Relaxed structures from a DFT study of Yb in place of Al at the 180° domain wall on (11-20) in wurtzite AlN

They can include metastable forms and reference structures, such as a clean host or a free molecule. Learned potentials proposed many of the starting structures, and made any amorphous part.

The defect with the wall at one place (Al119N120Yb), relaxed in r2SCAN+rVV10:
240
Lattice="9.9454 0 0 0 10.7515 0 -0.0003 2.6871 23.3518" pbc="T T T"
N 2.796 2.967 0.814
Al 4.71 2.978 0.82
N 7.768 2.967 0.813
Al 9.682 2.979 0.818
N 0.31 4.739 0.815
Al 2.224 4.729 0.82
N 5.281 4.74 0.815
Al 7.195 4.729 0.82
N 2.796 8.342 0.815
N 7.767 8.343 0.816
Al 4.71 8.353 0.821
Al 9.682 8.354 0.821
N 0.31 10.115 0.807
Al 2.224 10.105 0.817
N 5.281 10.116 0.813
Al 7.195 10.104 0.817
N 2.808 0.275 2.338
Al 4.697 0.272 2.337
N 7.779 0.275 2.339
Al 9.669 0.273 2.326
N 0.321 2.056 2.34
Al 2.211 2.058 2.337
N 5.293 2.057 2.344
Al 7.183 2.059 2.336
N 2.808 5.649 2.344
Al 4.697 5.647 2.34
Al 9.67 5.647 2.336
N 7.78 5.65 2.343
N 0.322 7.43 2.339
Al 2.211 7.434 2.338
N 5.293 7.432 2.345
Al 7.183 7.434 2.338
N 2.804 2.957 3.89
Al 4.7 2.958 3.892
N 7.777 2.958 3.886
Al 9.674 2.959 3.887
N 0.318 4.747 3.885
Al 2.215 4.748 3.892
N 5.29 4.749 3.892
Al 7.186 4.749 3.891
N 2.805 8.332 3.889
Al 4.701 8.333 3.893
N 7.777 8.333 3.889
Al 9.675 8.332 3.885
N 0.319 10.122 3.866
Al 2.216 10.123 3.885
N 5.291 10.124 3.888
Al 7.186 10.123 3.886
N 0.319 2.058 5.432
Al 2.217 2.059 5.439
N 5.29 2.062 5.441
Al 7.187 2.062 5.434
N 2.805 5.644 5.441
Al 4.702 5.644 5.442
N 7.777 5.645 5.439
Al 9.675 5.641 5.433
N 0.32 7.43 5.427
Al 2.217 7.435 5.437
N 5.293 7.436 5.443
Al 7.191 7.437 5.439
N 2.811 11.022 5.43
Al 4.705 11.021 5.439
N 7.775 11.024 5.43
Al 9.673 11.022 5.403
N 0.326 10.125 6.924
N 2.8 2.953 6.994
Al 4.696 2.957 6.99
N 7.779 2.956 6.982
Al 9.676 2.95 6.982
N 0.318 4.735 6.977
Al 2.215 4.744 6.989
N 5.289 4.748 6.994
Al 7.185 4.746 6.985
N 2.807 8.332 6.988
Al 4.704 8.335 6.991
N 7.784 8.335 6.987
Al 9.684 8.334 6.971
Al 2.221 10.125 6.975
N 5.297 10.125 6.992
Al 7.191 10.123 6.979
N 5.293 2.06 8.539
Al 7.178 2.06 8.528
N 2.812 5.641 8.538
Al 9.669 5.641 8.516
Al 4.697 5.651 8.546
N 7.777 5.652 8.53
N 0.33 7.396 8.496
Al 2.218 7.425 8.537
N 5.3 7.437 8.542
Al 7.187 7.436 8.536
N 2.83 11.028 8.522
Al 4.714 11.025 8.547
N 7.787 11.027 8.529
Al 9.68 11.011 8.466
N 0.316 2.06 8.555
Al 2.217 2.058 8.557
N 0.373 9.994 9.852
N 7.722 2.988 10.043
Al 9.641 3.05 10.045
Al 9.692 8.29 10.019
Al 2.26 10.079 10.028
N 2.811 2.967 10.084
Al 4.728 2.986 10.07
Al 2.226 4.733 10.073
N 0.311 4.786 10.057
N 5.274 4.759 10.082
Al 7.181 4.755 10.061
N 2.823 8.318 10.066
Al 4.73 8.348 10.079
N 7.776 8.329 10.073
N 5.319 10.121 10.087
Al 7.223 10.101 10.06
Al 2.926 2.034 11.714
N 4.86 2.063 11.713
Al 7.815 2.143 11.72
N 9.701 2.325 11.726
Al 0.407 5.673 11.721
N 2.322 5.651 11.715
Al 5.384 5.669 11.726
N 7.304 5.654 11.714
Al 2.897 7.416 11.716
N 4.813 7.431 11.721
Al 7.873 7.423 11.723
N 9.791 7.451 11.718
Yb 0.195 11.023 11.704
N 2.423 11.003 11.671
Al 5.41 11.04 11.723
N 7.416 11.034 11.723
N 2.321 2.957 13.246
Al 2.907 4.752 13.246
Al 2.927 10.117 13.237
Al 0.425 3.027 13.274
Al 5.382 2.974 13.265
N 7.261 2.988 13.283
N 4.794 4.757 13.254
Al 7.884 4.766 13.261
N 9.775 4.801 13.284
Al 0.42 8.284 13.309
N 2.317 8.33 13.255
Al 5.386 8.321 13.256
N 7.265 8.307 13.262
N 4.832 10.124 13.258
Al 7.831 10.085 13.339
N 9.685 9.986 13.502
Al 2.895 2.059 14.807
N 4.789 2.067 14.81
Al 7.873 2.067 14.814
N 9.778 2.058 14.803
Al 0.426 5.641 14.842
N 2.322 5.639 14.811
Al 5.386 5.647 14.813
N 7.28 5.645 14.817
Al 2.904 7.434 14.815
N 4.796 7.438 14.815
Al 7.878 7.428 14.823
N 2.318 11.013 14.801
Al 5.375 11.03 14.827
N 7.26 11.037 14.845
N 9.773 7.402 14.855
Al 0.416 11.003 14.883
Al 0.414 2.95 16.369
N 2.311 2.953 16.36
Al 5.389 2.957 16.362
N 7.287 2.957 16.366
Al 2.905 4.745 16.362
N 4.801 4.747 16.362
Al 7.874 4.748 16.365
N 9.772 4.735 16.376
Al 0.411 8.332 16.382
N 2.31 8.332 16.363
Al 5.388 8.334 16.363
N 7.287 8.337 16.365
Al 2.9 10.122 16.364
N 4.793 10.123 16.368
Al 7.876 10.129 16.384
N 9.771 10.124 16.428
Al 2.904 2.061 17.913
N 4.8 2.061 17.912
Al 7.874 2.061 17.918
Al 0.416 5.641 17.92
N 2.314 5.644 17.911
Al 5.389 5.645 17.912
N 7.286 5.646 17.914
Al 2.902 7.436 17.913
N 4.8 7.436 17.912
Al 7.876 7.437 17.917
N 9.772 7.43 17.927
Al 0.42 11.023 17.949
N 2.317 11.022 17.918
Al 5.386 11.021 17.918
N 7.281 11.024 17.927
N 9.772 12.81 17.921
Al 0.418 2.959 19.465
N 2.315 2.957 19.462
Al 5.391 2.958 19.46
N 7.287 2.959 19.465
Al 2.905 4.748 19.46
N 4.801 4.749 19.462
Al 7.877 4.749 19.462
N 9.774 4.747 19.468
Al 0.418 8.332 19.469
N 2.315 8.332 19.463
Al 5.39 8.333 19.461
N 7.287 8.333 19.465
Al 2.906 10.123 19.464
N 4.801 10.123 19.467
Al 7.876 10.124 19.47
N 9.773 10.122 19.486
Al 0.422 5.647 21.017
N 2.312 5.649 21.009
Al 5.395 5.647 21.014
N 7.284 5.65 21.01
Al 2.909 7.434 21.015
N 4.798 7.431 21.01
Al 7.881 7.434 21.017
N 9.77 7.43 21.015
Al 0.423 11.024 21.027
N 2.313 11.026 21.013
Al 5.395 11.023 21.017
N 7.283 11.026 21.016
Al 2.909 12.81 21.013
N 4.798 12.808 21.009
Al 7.881 12.81 21.016
N 9.771 12.807 21.011
Al 0.411 2.978 22.531
N 2.325 2.967 22.536
Al 5.381 2.978 22.532
N 7.295 2.967 22.538
Al 2.896 4.729 22.533
N 4.811 4.74 22.538
Al 7.868 4.728 22.533
N 9.782 4.739 22.539
N 2.324 8.341 22.539
N 7.295 8.342 22.539
Al 0.41 8.352 22.536
Al 5.381 8.352 22.534
Al 2.897 10.103 22.535
N 4.81 10.115 22.54
Al 7.868 10.104 22.537
N 9.782 10.113 22.545

The defect with the wall at one place (Al119N120Yb), relaxed in r2SCAN+rVV10:
240
Lattice="9.9454 0 0 0 10.7515 0 -0.0003 2.6871 23.3518" pbc="T T T"
N 2.804 2.967 0.815
Al 4.718 2.978 0.821
N 7.776 2.967 0.816
Al 9.69 2.979 0.82
N 0.318 4.739 0.817
Al 2.232 4.729 0.822
N 5.29 4.74 0.817
Al 7.203 4.729 0.822
N 2.804 8.343 0.817
N 7.775 8.343 0.819
Al 4.719 8.353 0.822
Al 9.689 8.354 0.823
N 0.317 10.115 0.809
Al 2.232 10.104 0.818
N 5.289 10.116 0.815
Al 7.203 10.105 0.82
N 2.817 0.276 2.339
Al 4.705 0.273 2.338
N 7.787 0.275 2.342
Al 9.677 0.273 2.328
N 0.329 2.057 2.342
Al 2.219 2.059 2.338
N 5.302 2.057 2.345
Al 7.191 2.059 2.34
Al 4.705 5.648 2.341
N 7.788 5.65 2.346
Al 9.678 5.648 2.338
N 2.816 5.65 2.345
N 0.33 7.431 2.342
Al 2.219 7.434 2.34
N 5.302 7.432 2.346
Al 7.191 7.434 2.341
N 2.813 2.959 3.889
Al 4.709 2.959 3.894
N 7.784 2.958 3.892
Al 9.682 2.96 3.889
N 0.326 4.748 3.887
Al 2.223 4.749 3.893
N 5.298 4.749 3.893
Al 7.195 4.748 3.895
N 2.813 8.334 3.89
Al 4.709 8.333 3.894
N 7.785 8.333 3.892
Al 9.682 8.333 3.887
N 0.327 10.122 3.869
Al 2.224 10.124 3.885
N 5.299 10.124 3.888
Al 7.194 10.123 3.89
N 0.328 2.059 5.433
Al 2.226 2.061 5.437
N 5.3 2.062 5.443
Al 7.196 2.061 5.442
N 2.813 5.647 5.441
Al 4.71 5.645 5.443
N 7.785 5.644 5.444
Al 9.683 5.641 5.435
N 0.328 7.431 5.429
Al 2.224 7.437 5.439
N 5.3 7.436 5.443
Al 7.197 7.436 5.443
N 2.819 11.024 5.428
Al 4.714 11.021 5.437
N 7.783 11.023 5.437
Al 9.679 11.023 5.406
N 0.328 10.125 6.927
Al 9.686 2.95 6.985
N 2.813 2.958 6.988
Al 4.711 2.957 6.993
N 7.789 2.954 6.995
N 0.328 4.735 6.979
Al 2.226 4.748 6.99
N 5.299 4.747 6.993
Al 7.195 4.745 6.993
N 2.813 8.338 6.99
Al 4.711 8.335 6.992
N 7.79 8.333 6.992
Al 9.689 8.333 6.974
Al 2.224 10.13 6.972
N 5.307 10.124 6.987
Al 7.2 10.122 6.991
Al 2.227 2.067 8.541
N 5.311 2.067 8.545
Al 7.205 2.06 8.547
N 2.82 5.645 8.538
Al 4.714 5.647 8.542
N 7.778 5.639 8.544
Al 9.674 5.641 8.513
N 0.327 7.402 8.5
Al 2.222 7.428 8.532
N 5.303 7.438 8.541
Al 7.196 7.434 8.54
N 2.84 11.037 8.51
Al 4.725 11.03 8.528
Al 9.684 11.004 8.472
N 0.322 2.059 8.551
N 7.782 11.013 8.554
N 0.415 9.986 9.854
Al 9.68 8.284 10.046
Al 2.269 10.086 10.017
N 2.838 2.988 10.072
Al 4.718 2.974 10.089
N 7.778 2.957 10.109
Al 9.674 3.027 10.081
N 0.325 4.801 10.071
Al 2.216 4.767 10.094
N 5.306 4.757 10.101
Al 7.193 4.752 10.109
N 2.835 8.307 10.093
Al 4.714 8.321 10.099
N 7.783 8.33 10.1
N 5.268 10.124 10.097
Al 7.173 10.117 10.118
Al 7.173 2.034 11.64
Al 2.285 2.143 11.635
N 5.24 2.063 11.641
N 0.399 2.325 11.628
N 2.796 5.654 11.641
Al 4.716 5.669 11.629
N 7.778 5.652 11.64
Al 9.693 5.673 11.633
Al 2.227 7.423 11.632
N 5.287 7.431 11.634
Al 7.202 7.416 11.64
N 0.308 7.451 11.637
N 2.685 11.034 11.632
Al 4.69 11.04 11.631
N 7.676 11.002 11.685
Yb 9.903 11.023 11.651
Al 0.459 3.05 13.31
N 2.378 2.988 13.312
Al 5.372 2.986 13.285
N 7.288 2.967 13.271
Al 7.873 4.732 13.282
Al 2.919 4.755 13.294
N 4.826 4.759 13.273
N 9.788 4.786 13.298
Al 0.408 8.29 13.336
N 2.324 8.329 13.283
Al 5.369 8.348 13.276
N 7.277 8.317 13.289
Al 2.877 10.1 13.295
N 4.781 10.121 13.268
Al 7.84 10.079 13.327
N 9.727 9.994 13.503
Al 2.922 2.06 14.826
N 4.807 2.059 14.816
Al 7.883 2.058 14.797
N 9.784 2.06 14.8
Al 0.431 5.641 14.839
N 7.288 5.641 14.817
N 2.323 5.652 14.825
Al 5.403 5.651 14.809
Al 2.913 7.436 14.819
N 4.8 7.436 14.813
Al 7.881 7.425 14.818
N 2.312 11.027 14.826
Al 5.385 11.025 14.808
N 7.269 11.028 14.833
N 9.77 7.396 14.859
Al 0.42 11.01 14.889
Al 0.423 2.95 16.373
N 2.321 2.955 16.372
Al 5.404 2.956 16.364
N 7.3 2.952 16.36
Al 2.915 4.746 16.37
N 4.811 4.747 16.361
Al 7.885 4.744 16.366
N 9.782 4.735 16.378
Al 0.416 8.333 16.384
N 2.316 8.335 16.368
Al 5.396 8.334 16.364
N 7.293 8.332 16.367
Al 2.909 10.123 16.376
N 4.803 10.124 16.363
Al 7.879 10.125 16.379
N 9.774 10.124 16.431
Al 2.913 2.062 17.92
N 4.809 2.061 17.913
Al 0.425 5.641 17.922
N 2.323 5.645 17.916
Al 5.398 5.644 17.912
N 7.295 5.644 17.914
Al 2.909 7.437 17.917
N 4.807 7.435 17.913
Al 7.883 7.435 17.918
N 9.78 7.429 17.929
N 2.324 11.023 17.925
Al 5.394 11.02 17.916
N 7.288 11.022 17.925
Al 7.883 12.81 17.915
N 9.78 12.809 17.922
Al 0.427 11.021 17.951
Al 0.426 2.959 19.466
N 2.323 2.958 19.468
Al 5.4 2.958 19.462
N 7.296 2.957 19.464
Al 2.913 4.748 19.464
N 4.81 4.748 19.463
Al 7.885 4.747 19.463
N 9.782 4.747 19.47
Al 0.425 8.332 19.471
N 2.323 8.332 19.467
Al 5.398 8.332 19.462
N 7.295 8.332 19.467
Al 2.914 10.122 19.469
N 4.809 10.123 19.466
Al 7.883 10.123 19.469
N 9.78 10.121 19.488
Al 0.43 5.647 21.019
N 2.32 5.65 21.012
Al 5.403 5.647 21.015
N 7.292 5.649 21.011
Al 2.917 7.434 21.018
N 4.806 7.431 21.012
Al 7.889 7.433 21.018
N 9.778 7.43 21.018
Al 0.431 11.023 21.029
N 2.321 11.026 21.016
Al 5.403 11.023 21.017
N 7.291 11.025 21.016
Al 2.917 12.81 21.017
N 4.807 12.807 21.01
Al 7.889 12.809 21.016
N 9.779 12.807 21.013
Al 0.418 2.978 22.533
N 2.333 2.967 22.539
Al 5.39 2.977 22.534
N 7.304 2.966 22.539
Al 2.905 4.729 22.535
N 4.819 4.74 22.54
Al 7.876 4.728 22.535
N 9.79 4.739 22.541
N 2.332 8.342 22.541
N 7.304 8.341 22.541
Al 0.417 8.352 22.538
Al 5.39 8.352 22.535
Al 2.905 10.103 22.538
N 4.819 10.114 22.541
Al 7.876 10.103 22.538
N 9.79 10.113 22.547

The defect with the wall at one place (Al119N120Yb), relaxed in r2SCAN+rVV10:
240
Lattice="9.9454 0 0 0 10.7515 0 -0.0003 2.6871 23.3518" pbc="T T T"
N 2.804 2.967 0.817
Al 4.718 2.978 0.823
N 7.776 2.966 0.817
Al 9.691 2.978 0.821
N 0.318 4.74 0.816
Al 2.232 4.729 0.823
N 5.29 4.74 0.818
Al 7.204 4.729 0.823
N 2.805 8.343 0.819
N 7.775 8.342 0.818
Al 4.719 8.354 0.824
Al 9.69 8.354 0.822
N 0.317 10.115 0.81
Al 2.232 10.104 0.82
N 5.29 10.116 0.816
Al 7.204 10.104 0.82
N 2.815 0.275 2.342
Al 4.704 0.273 2.339
N 7.786 0.275 2.343
Al 9.676 0.273 2.33
N 0.328 2.057 2.343
Al 2.218 2.059 2.34
N 5.301 2.057 2.347
Al 7.19 2.059 2.341
N 2.815 5.65 2.346
Al 4.704 5.648 2.342
N 7.787 5.649 2.347
Al 9.677 5.647 2.339
N 0.328 7.431 2.343
Al 2.218 7.434 2.341
N 5.301 7.432 2.347
Al 7.19 7.434 2.341
N 2.81 2.958 3.892
Al 4.707 2.958 3.896
N 7.782 2.957 3.894
Al 9.679 2.959 3.891
N 0.324 4.748 3.889
Al 2.221 4.748 3.894
N 5.296 4.749 3.894
Al 7.193 4.748 3.895
N 2.81 8.333 3.892
Al 4.707 8.333 3.896
N 7.782 8.333 3.893
Al 9.68 8.333 3.889
N 0.324 10.123 3.874
Al 2.221 10.124 3.888
N 5.296 10.124 3.89
Al 7.192 10.123 3.89
N 0.323 2.059 5.437
Al 2.222 2.06 5.44
N 5.296 2.061 5.445
Al 7.192 2.062 5.443
N 2.81 5.646 5.443
Al 4.707 5.644 5.444
N 7.782 5.644 5.445
Al 9.68 5.642 5.437
N 0.324 7.431 5.432
Al 2.221 7.436 5.441
N 5.296 7.436 5.445
Al 7.193 7.436 5.442
N 2.813 11.023 5.434
Al 4.708 11.021 5.438
N 7.78 11.023 5.437
Al 9.676 11.023 5.412
N 0.322 10.124 6.939
N 2.808 2.956 6.992
Al 4.706 2.956 6.995
N 7.783 2.954 6.996
Al 9.679 2.951 6.988
N 0.323 4.737 6.983
Al 2.221 4.746 6.992
N 5.295 4.746 6.994
Al 7.191 4.745 6.993
N 2.808 8.336 6.993
Al 4.706 8.334 6.994
N 7.783 8.333 6.992
Al 9.682 8.333 6.976
Al 2.217 10.127 6.979
N 5.298 10.124 6.989
Al 7.193 10.123 6.987
Al 2.218 2.065 8.546
N 5.302 2.064 8.548
N 2.814 5.644 8.539
Al 4.709 5.645 8.544
N 7.776 5.642 8.543
Al 9.673 5.642 8.52
N 0.322 7.408 8.507
Al 2.217 7.429 8.537
N 5.298 7.436 8.542
Al 7.192 7.435 8.541
N 2.82 11.033 8.521
Al 4.704 11.028 8.531
N 7.775 11.015 8.549
Al 9.681 11.005 8.485
N 0.314 2.06 8.554
Al 7.198 2.061 8.551
N 0.397 10.011 9.898
Al 2.258 10.095 10.049
N 2.82 2.975 10.081
Al 4.704 2.972 10.087
N 7.775 2.958 10.111
Al 9.68 3.021 10.086
N 0.321 4.8 10.079
Al 2.217 4.762 10.092
N 5.297 4.76 10.102
Al 7.191 4.756 10.101
N 2.819 8.302 10.098
Al 4.703 8.315 10.097
N 7.775 8.332 10.098
Al 9.68 8.29 10.051
N 5.238 10.119 10.092
Al 7.133 10.114 10.085
Al 2.258 2.127 11.665
N 5.243 2.077 11.658
Al 7.13 2.076 11.665
N 0.404 2.306 11.66
N 2.807 5.646 11.656
Al 4.701 5.649 11.66
N 7.788 5.648 11.656
Al 9.679 5.659 11.658
Al 2.214 7.435 11.66
N 5.306 7.433 11.655
Al 7.195 7.434 11.66
N 0.318 7.451 11.654
N 2.733 11.026 11.662
Al 4.677 11.025 11.663
N 7.584 11.017 11.661
Yb 9.742 11.022 11.675
N 2.816 2.993 13.22
Al 4.716 2.998 13.201
N 7.769 2.965 13.193
Al 9.69 3.046 13.212
Al 2.224 4.749 13.198
Al 7.204 4.737 13.189
N 0.307 4.801 13.219
N 5.292 4.756 13.191
N 2.82 8.307 13.194
Al 4.716 8.329 13.191
N 7.763 8.334 13.203
Al 9.691 8.296 13.238
N 5.215 10.114 13.217
Al 7.127 10.083 13.203
Al 2.28 10.076 13.255
N 0.4 9.981 13.407
Al 7.874 2.026 14.826
N 9.797 2.045 14.819
Al 2.922 2.063 14.848
N 4.835 2.068 14.832
N 7.301 5.642 14.834
N 2.337 5.655 14.844
Al 5.391 5.661 14.839
Al 2.914 7.413 14.844
N 4.83 7.427 14.838
Al 7.859 7.408 14.85
N 7.284 11.017 14.828
Al 0.422 5.669 14.865
N 9.764 7.402 14.872
Al 0.466 11.033 14.91
Al 5.364 11.045 14.851
N 2.383 11.051 14.866
Al 0.433 2.954 16.361
N 2.323 2.965 16.372
Al 5.415 2.961 16.363
N 7.305 2.953 16.36
Al 2.922 4.747 16.367
N 4.812 4.743 16.366
Al 7.893 4.74 16.359
N 9.782 4.734 16.374
Al 0.428 8.339 16.366
N 2.322 8.341 16.363
Al 5.407 8.335 16.367
N 7.294 8.337 16.372
Al 2.931 10.124 16.385
N 4.815 10.119 16.382
Al 7.888 10.123 16.361
N 9.778 10.124 16.408
Al 2.918 2.062 17.92
N 4.816 2.062 17.913
Al 0.429 5.643 17.921
N 2.327 5.646 17.916
Al 5.404 5.646 17.916
N 7.301 5.643 17.911
Al 2.914 7.437 17.917
N 4.811 7.436 17.916
Al 7.892 7.435 17.919
N 9.788 7.435 17.92
Al 0.43 11.021 17.943
N 2.328 11.023 17.929
Al 5.407 11.022 17.925
N 7.301 11.021 17.917
Al 7.892 12.81 17.916
N 9.789 12.811 17.917
Al 0.431 2.959 19.464
N 2.329 2.959 19.467
Al 5.404 2.958 19.462
N 7.301 2.957 19.463
Al 2.917 4.749 19.464
N 4.814 4.749 19.464
Al 7.889 4.748 19.462
N 9.786 4.748 19.467
Al 0.43 8.332 19.467
N 2.328 8.334 19.467
Al 5.403 8.332 19.464
N 7.3 8.331 19.465
Al 2.918 10.124 19.472
N 4.815 10.124 19.47
Al 7.889 10.123 19.466
N 9.785 10.122 19.481
Al 0.433 5.647 21.018
N 2.323 5.65 21.012
Al 5.406 5.647 21.017
N 7.296 5.649 21.011
Al 2.92 7.434 21.018
N 4.809 7.432 21.013
Al 7.892 7.433 21.018
N 9.782 7.431 21.015
Al 0.434 11.023 21.026
N 2.323 11.026 21.018
Al 5.407 11.023 21.021
N 7.295 11.025 21.014
Al 2.92 12.81 21.018
N 4.81 12.808 21.011
Al 7.892 12.809 21.016
N 9.782 12.808 21.011
Al 0.42 2.978 22.533
N 2.334 2.967 22.54
Al 5.392 2.978 22.535
N 7.306 2.966 22.539
Al 2.906 4.729 22.536
N 4.821 4.74 22.541
Al 7.878 4.728 22.535
N 9.792 4.739 22.541
N 2.334 8.342 22.542
N 7.306 8.341 22.541
Al 0.419 8.353 22.537
Al 5.392 8.353 22.537
Al 2.906 10.103 22.539
N 4.821 10.115 22.543
Al 7.878 10.103 22.537
N 9.792 10.114 22.545

The defect with the wall at one place (Al119N120Yb), relaxed in r2SCAN+rVV10:
240
Lattice="9.9454 0 0 0 10.7515 0 -0.0003 2.6871 23.3518" pbc="T T T"
N 2.803 2.967 0.816
Al 4.717 2.978 0.822
N 7.775 2.967 0.817
Al 9.69 2.979 0.821
N 0.317 4.74 0.817
Al 2.231 4.729 0.822
N 5.289 4.74 0.818
Al 7.203 4.729 0.823
N 2.803 8.342 0.818
N 7.775 8.342 0.819
Al 4.718 8.354 0.823
Al 9.689 8.354 0.823
N 0.317 10.115 0.81
Al 2.231 10.105 0.819
N 5.288 10.116 0.815
Al 7.202 10.104 0.82
N 2.815 0.275 2.341
Al 4.704 0.273 2.339
N 7.786 0.275 2.343
Al 9.675 0.273 2.33
N 0.327 2.057 2.343
Al 2.218 2.059 2.339
N 5.3 2.057 2.346
Al 7.19 2.059 2.341
N 2.814 5.65 2.346
Al 4.704 5.648 2.342
N 7.786 5.65 2.347
Al 9.676 5.648 2.339
N 0.328 7.431 2.343
Al 2.217 7.434 2.341
N 5.3 7.432 2.347
Al 7.19 7.434 2.342
N 2.81 2.958 3.891
Al 4.707 2.959 3.896
N 7.782 2.958 3.893
Al 9.68 2.959 3.891
N 0.324 4.748 3.889
Al 2.221 4.749 3.895
N 5.296 4.749 3.894
Al 7.193 4.749 3.896
N 2.81 8.333 3.892
Al 4.707 8.333 3.896
N 7.782 8.333 3.893
Al 9.68 8.333 3.889
N 0.324 10.123 3.873
Al 2.221 10.124 3.888
N 5.296 10.124 3.89
Al 7.192 10.124 3.891
N 0.324 2.06 5.437
Al 2.223 2.061 5.44
N 5.296 2.061 5.445
Al 7.193 2.062 5.443
N 2.811 5.646 5.443
Al 4.708 5.645 5.445
N 7.783 5.645 5.445
Al 9.681 5.642 5.438
N 0.325 7.431 5.432
Al 2.222 7.437 5.441
N 5.297 7.436 5.445
Al 7.194 7.436 5.443
N 2.814 11.023 5.433
Al 4.709 11.021 5.438
N 7.78 11.023 5.438
Al 9.677 11.023 5.412
N 0.323 10.124 6.937
N 2.809 2.956 6.991
Al 4.707 2.957 6.995
N 7.784 2.955 6.996
Al 9.681 2.952 6.989
N 0.325 4.738 6.984
Al 2.223 4.747 6.992
N 5.297 4.747 6.995
Al 7.192 4.746 6.994
N 2.81 8.336 6.994
Al 4.708 8.334 6.995
N 7.785 8.334 6.993
Al 9.684 8.333 6.977
Al 2.219 10.128 6.979
N 5.3 10.125 6.989
Al 7.195 10.124 6.988
Al 2.22 2.065 8.545
N 5.304 2.065 8.548
N 2.817 5.644 8.54
Al 4.711 5.646 8.545
N 7.778 5.643 8.544
Al 9.675 5.643 8.521
N 0.324 7.408 8.508
Al 2.22 7.429 8.539
N 5.301 7.436 8.544
Al 7.194 7.436 8.542
N 2.823 11.033 8.52
Al 4.707 11.028 8.531
N 7.778 11.016 8.55
Al 9.683 11.005 8.482
N 0.316 2.061 8.554
Al 7.2 2.062 8.551
N 0.404 10.008 9.89
Al 2.263 10.095 10.048
N 2.823 2.976 10.079
Al 4.707 2.971 10.09
N 7.778 2.961 10.11
Al 9.683 3.021 10.088
N 0.323 4.801 10.082
Al 2.22 4.764 10.095
N 5.3 4.759 10.104
Al 7.196 4.759 10.105
N 2.823 8.302 10.1
Al 4.707 8.313 10.101
N 7.779 8.335 10.1
Al 9.684 8.289 10.054
N 5.241 10.119 10.091
Al 7.137 10.117 10.089
Al 2.263 2.128 11.658
N 5.241 2.08 11.66
Al 7.136 2.08 11.659
N 0.403 2.305 11.66
N 2.806 5.642 11.66
Al 4.707 5.647 11.659
N 7.788 5.647 11.662
Al 9.686 5.66 11.659
Al 2.22 7.438 11.66
N 5.304 7.437 11.661
Al 7.201 7.44 11.66
N 0.317 7.461 11.663
N 2.729 11.019 11.662
Al 4.685 11.021 11.66
N 7.59 11.019 11.662
Yb 9.755 11.014 11.667
N 2.827 2.981 13.238
Al 4.704 2.974 13.233
N 7.784 2.963 13.209
Al 9.681 3.022 13.235
N 0.327 4.795 13.237
Al 2.217 4.762 13.228
N 5.304 4.755 13.213
Al 7.192 4.754 13.219
N 2.827 8.306 13.221
Al 4.704 8.315 13.223
N 7.784 8.338 13.222
N 5.247 10.114 13.228
Al 7.135 10.114 13.239
Al 9.681 8.291 13.276
Al 2.263 10.093 13.282
N 0.413 10.002 13.444
Al 2.231 2.049 14.747
Al 7.215 2.04 14.743
N 0.309 2.054 14.744
N 5.304 2.057 14.746
Al 4.723 5.664 14.748
N 7.768 5.646 14.758
N 2.812 5.653 14.757
Al 9.682 5.658 14.773
N 0.315 7.396 14.794
Al 2.227 7.409 14.758
N 5.293 7.426 14.755
Al 7.203 7.412 14.752
N 2.825 11.05 14.776
N 7.774 11.019 14.755
Al 9.699 11.027 14.818
Al 4.722 11.05 14.763
Al 0.415 2.972 16.394
N 2.327 2.966 16.385
Al 5.397 2.973 16.387
N 7.311 2.957 16.384
Al 2.908 4.727 16.388
N 4.824 4.736 16.383
Al 7.869 4.723 16.395
N 9.782 4.729 16.396
Al 5.39 8.349 16.391
N 7.304 8.335 16.387
Al 0.417 8.357 16.402
N 2.334 8.35 16.385
Al 2.913 10.11 16.401
N 4.829 10.115 16.392
Al 7.861 10.1 16.404
N 9.769 10.113 16.441
Al 2.916 2.061 17.91
Al 0.43 5.644 17.913
N 2.322 5.649 17.912
Al 5.402 5.646 17.91
N 7.292 5.647 17.917
Al 2.915 7.436 17.91
N 4.806 7.431 17.915
Al 7.892 7.431 17.913
N 9.781 7.428 17.924
Al 0.431 11.023 17.938
N 2.322 11.027 17.924
Al 5.402 11.024 17.919
N 7.288 11.026 17.926
N 4.807 12.809 17.912
Al 7.89 12.807 17.914
N 9.78 12.806 17.921
Al 0.429 2.959 19.465
N 2.326 2.958 19.463
Al 5.401 2.958 19.462
N 7.298 2.956 19.464
Al 2.914 4.749 19.462
N 4.811 4.749 19.463
Al 7.888 4.747 19.465
N 9.785 4.749 19.466
Al 0.428 8.332 19.469
N 2.325 8.332 19.464
Al 5.401 8.332 19.463
N 7.298 8.331 19.464
Al 2.915 10.123 19.469
N 4.811 10.123 19.468
Al 7.887 10.122 19.47
N 9.784 10.123 19.482
Al 0.431 5.647 21.017
N 2.321 5.65 21.01
Al 5.404 5.647 21.015
N 7.293 5.649 21.011
Al 2.917 7.434 21.016
N 4.807 7.431 21.011
Al 7.89 7.433 21.017
N 9.779 7.43 21.015
Al 0.431 11.023 21.025
N 2.321 11.026 21.015
Al 5.403 11.023 21.018
N 7.293 11.025 21.015
Al 2.918 12.81 21.015
N 4.808 12.807 21.009
Al 7.89 12.81 21.016
N 9.78 12.808 21.012
Al 0.418 2.978 22.533
N 2.333 2.967 22.538
Al 5.39 2.977 22.534
N 7.304 2.966 22.54
Al 2.905 4.729 22.534
N 4.819 4.74 22.54
Al 7.876 4.728 22.535
N 9.791 4.74 22.54
N 2.333 8.341 22.541
N 7.304 8.341 22.541
Al 0.418 8.353 22.537
Al 5.39 8.352 22.536
Al 2.905 10.104 22.538
N 4.819 10.115 22.542
Al 7.876 10.103 22.538
N 9.79 10.114 22.545
